Relaxed structures from a DFT study of gaseous Co(SiCl3)(CO)2; name: dicarbonyl(trichlorosilyl)cobalt

They can include metastable forms and fragments. An ion may have rearranged or come apart. Learned potentials proposed many of the starting structures.

The neutral form of Co(SiCl3)(CO)2 (2 C, 3 Cl, 1 Co, 2 O and 1 Si atoms, triplet), relaxed in ωB97X-D3(BJ):
9
pbc="F F F"
Co -0.384 -0.322 0.646
Cl 0.082 -2.165 -2.805
Si 0.625 -0.82 -1.345
Cl -0.742 0.856 -1.615
Cl 2.448 -0.089 -1.966
C -1.921 -0.023 1.71
O -2.833 0.212 2.331
C 0.937 0.844 1.355
O 1.787 1.507 1.69

The cation of Co(SiCl3)(CO)2 (2 C, 3 Cl, 1 Co, 2 O and 1 Si atoms, charge +1, doublet), relaxed in ωB97X-D3(BJ):
9
pbc="F F F"
Co -0.434 0.145 0.345
Cl 1.138 -2.321 -1.864
Si 0.633 -0.432 -1.503
Cl -1.463 -0.132 -1.669
Cl 1.655 0.899 -2.569
C -1.882 0.652 1.578
O -2.699 0.941 2.284
C 1.058 0.132 1.389
O 1.994 0.116 2.01

The anion of Co(SiCl3)(CO)2 (2 C, 3 Cl, 1 Co, 2 O and 1 Si atoms, charge -1, doublet), relaxed in ωB97X-D3(BJ):
9
pbc="F F F"
Co 0.49 -0.618 -0.537
Cl -1.998 0.076 2.306
Si -0.619 0.8 0.852
Cl 0.422 2.199 2.076
Cl -1.88 2.119 -0.249
C 2.055 0.049 -1.085
O 3.053 0.522 -1.409
C -0.442 -2.104 -0.88
O -1.081 -3.042 -1.073
